Relaxed structures: P42/mmc PtS(100) on Immm Sr2PdO3(001)

2 cells of PtS(100) on 3 of Sr2PdO3(001), with [010] along [100]; the film is strained by +1.2% and −2.2% in the plane and +1.1% along its normal. The learned potential PET-MAD placed the film on the substrate, for up to three pairs of terminations. DFT then relaxed up to 6 Å on each side of the interface, with the rest of the substrate held and the rest of the film rigid, and the same atoms of each slab alone.

The strained slab of P42/mmc PtS(100) alone (28 Pt and 28 S atoms), relaxed in r2SCAN+rVV10:
56
Lattice="3.5184 0 0 0 11.9773 0 0 0 38.4" pbc="T T F"
Pt 2.515 11.921 7.175
S 2.538 4.425 8.602
S 2.538 7.442 8.601
Pt 0.779 2.91 8.735
Pt 0.779 8.956 8.735
S 2.537 1.478 8.775
S 2.537 10.388 8.777
Pt 2.542 5.934 10.345
Pt 2.541 11.923 10.47
S 2.545 4.455 12.14
S 2.545 7.415 12.139
S 2.545 1.464 12.207
Pt 0.786 2.953 12.179
Pt 0.786 8.917 12.179
S 2.545 10.407 12.208
Pt 2.546 5.936 13.925
Pt 2.546 11.925 13.925
S 2.548 1.445 15.683
Pt 0.787 2.942 15.683
S 2.544 4.439 15.684
S 2.548 7.434 15.683
Pt 0.787 8.93 15.683
S 2.544 10.427 15.684
Pt 2.546 5.936 17.441
Pt 2.546 11.925 17.441
S 2.548 1.445 19.199
Pt 0.787 2.942 19.2
S 2.544 4.439 19.2
S 2.548 7.434 19.199
Pt 0.787 8.93 19.2
S 2.544 10.427 19.2
Pt 2.546 5.936 20.958
Pt 2.546 11.925 20.958
S 2.548 1.445 22.715
Pt 0.787 2.942 22.716
S 2.544 4.439 22.716
S 2.548 7.434 22.715
Pt 0.787 8.93 22.716
S 2.544 10.427 22.716
Pt 2.546 5.936 24.474
Pt 2.546 11.925 24.474
S 2.549 1.433 26.245
Pt 0.79 2.929 26.209
S 2.548 4.42 26.192
S 2.55 7.449 26.195
Pt 0.791 8.94 26.209
S 2.549 10.437 26.243
Pt 2.545 5.932 27.927
Pt 2.543 11.921 28.024
Pt 0.779 2.915 29.638
S 2.537 4.369 29.615
S 2.541 7.489 29.617
Pt 0.781 8.941 29.633
S 2.537 1.417 29.795
S 2.54 10.437 29.785
Pt 2.485 5.929 31.197

The interface (36 O, 12 Pd, 28 Pt, 28 S and 24 Sr atoms), relaxed in r2SCAN+rVV10:
128
Lattice="3.5184 0 0 0 11.9773 0 0 0 64" pbc="T T F"
O 1.761 1.996 6.758
O 1.761 5.989 6.758
O 1.761 9.981 6.758
Sr 3.515 3.991 6.897
Sr 3.515 7.983 6.897
Sr 3.515 11.976 6.897
O 1.753 -0.001 8.714
O 1.753 3.991 8.714
O 1.753 7.984 8.714
Pd 1.761 1.994 8.797
Pd 1.761 5.987 8.797
Pd 1.761 9.979 8.797
Sr 3.516 0 10.661
Sr 3.516 3.992 10.661
Sr 3.516 7.984 10.661
O 1.76 1.995 10.845
O 1.76 5.987 10.845
O 1.76 9.98 10.845
O 0 0 13.124
O 0 3.992 13.124
O 0 7.985 13.124
Sr 1.759 1.996 13.294
Sr 1.759 5.989 13.294
Sr 1.759 9.981 13.294
Pd 0 0 15.173
O 0 1.996 15.173
Pd 0 3.992 15.173
O 0 5.989 15.173
Pd 0 7.985 15.173
O 0 9.981 15.173
Sr 1.759 1.996 17.053
Sr 1.759 5.989 17.053
Sr 1.759 9.981 17.053
O 0 0 17.222
O 0 3.992 17.222
O 0 7.985 17.222
O 1.759 1.996 19.514
O 1.759 5.989 19.514
O 1.759 9.981 19.514
Sr 0 0 19.684
Sr 0 3.993 19.684
Sr 0 7.985 19.684
O 1.759 0 21.563
Pd 1.759 1.996 21.563
O 1.759 3.992 21.563
Pd 1.759 5.989 21.563
O 1.759 7.985 21.563
Pd 1.759 9.981 21.563
Sr 0 0 23.442
Sr 0 3.992 23.442
Sr 0 7.985 23.442
O 1.759 1.996 23.612
O 1.759 5.989 23.612
O 1.759 9.981 23.612
O 3.502 0.018 25.889
O 0.006 3.992 25.88
O 0.019 7.967 25.889
Sr 1.693 2.002 26.083
Sr 1.843 5.983 26.078
Sr 1.735 9.981 26.073
Pd 0.007 3.996 27.948
O 3.451 9.979 27.949
Pd 3.508 0.009 27.954
O 3.3 1.999 28.015
O 0.26 5.987 28.011
Pd 0.016 7.973 27.955
Sr 1.742 9.98 29.845
O 0.005 3.996 29.922
Sr 1.692 1.994 29.965
Sr 1.839 5.991 29.972
O 0.008 8.016 29.962
O 3.511 11.944 29.962
S 0.007 2.47 32.756
S 0.012 5.512 32.758
Pt 1.769 3.991 32.863
Pt 0.01 1.033 34.482
Pt 0.012 6.95 34.483
Pt 1.771 3.991 36.103
S 0.012 2.499 36.189
S 0.011 5.484 36.19
S 0.013 8.497 36.197
S 0.013 11.464 36.197
Pt 1.772 9.981 36.257
Pt 0.013 1.001 37.936
Pt 0.012 6.983 37.936
S 0.016 2.496 39.696
Pt 1.773 3.992 39.696
S 0.012 5.489 39.697
S 0.016 8.484 39.696
Pt 1.773 9.981 39.696
S 0.012 11.478 39.697
Pt 0.014 0.998 41.454
Pt 0.014 6.987 41.454
S 0.016 2.496 43.212
Pt 1.773 3.992 43.212
S 0.012 5.489 43.213
S 0.016 8.484 43.212
Pt 1.773 9.981 43.212
S 0.012 11.478 43.213
Pt 0.014 0.998 44.97
Pt 0.014 6.987 44.97
S 0.016 2.496 46.728
Pt 1.773 3.992 46.728
S 0.012 5.489 46.729
S 0.016 8.484 46.728
Pt 1.773 9.981 46.728
S 0.012 11.478 46.729
Pt 0.014 0.998 48.486
Pt 0.014 6.987 48.486
S 0.016 2.496 50.245
Pt 1.773 3.992 50.245
S 0.012 5.489 50.245
S 0.016 8.484 50.245
Pt 1.773 9.981 50.245
S 0.012 11.478 50.245
Pt 0.009 1 51.995
Pt 0.01 6.982 51.995
Pt 1.772 3.99 53.734
S 0.006 8.488 53.733
S 0.006 11.463 53.727
S 0.014 2.499 53.765
S 0.012 5.48 53.76
Pt 1.766 9.976 53.773
Pt 3.516 0.906 55.456
Pt 3.514 7.064 55.46
Pt 1.743 9.963 57.148
S 3.503 8.454 57.231
S 3.503 11.47 57.206

The strained slab of P42/mmc PtS(100) alone (28 Pt and 28 S atoms), relaxed in r2SCAN+rVV10:
56
Lattice="3.5184 0 0 0 11.9773 0 0 0 38.4" pbc="T T F"
S 0.011 2.485 7.008
S 0.011 5.5 7.009
Pt 1.771 3.992 7.154
Pt 0.014 1.054 8.721
Pt 0.014 6.933 8.719
Pt 1.774 3.995 10.25
S 0.015 2.497 10.402
S 0.014 5.493 10.403
S 0.017 8.503 10.433
S 0.016 11.464 10.436
Pt 1.776 9.984 10.513
Pt 0.019 1.01 12.166
Pt 0.019 6.982 12.166
S 0.025 2.501 13.925
Pt 1.782 3.998 13.925
S 0.021 5.494 13.926
S 0.025 8.489 13.925
Pt 1.782 9.986 13.925
S 0.021 11.483 13.926
Pt 0.023 1.003 15.683
Pt 0.023 6.992 15.683
S 0.025 2.501 17.441
Pt 1.782 3.998 17.442
S 0.021 5.494 17.442
S 0.025 8.489 17.441
Pt 1.782 9.986 17.442
S 0.021 11.483 17.442
Pt 0.023 1.003 19.2
Pt 0.023 6.992 19.2
S 0.025 2.501 20.958
Pt 1.782 3.998 20.958
S 0.021 5.494 20.958
S 0.025 8.489 20.958
Pt 1.782 9.986 20.958
S 0.021 11.483 20.958
Pt 0.023 1.003 22.716
Pt 0.023 6.992 22.716
S 0.025 2.501 24.474
Pt 1.782 3.998 24.474
S 0.021 5.494 24.475
S 0.025 8.489 24.474
Pt 1.782 9.986 24.474
S 0.021 11.483 24.475
Pt 0.019 1.005 26.224
Pt 0.02 6.987 26.224
S 0.023 2.505 27.995
Pt 1.782 3.995 27.964
S 0.022 5.485 27.989
S 0.016 8.493 27.963
Pt 1.775 9.981 28.002
S 0.015 11.469 27.956
Pt 0.007 0.911 29.685
Pt 0.005 7.069 29.689
Pt 1.752 9.968 31.377
S 3.512 11.475 31.436
S 3.513 8.46 31.46
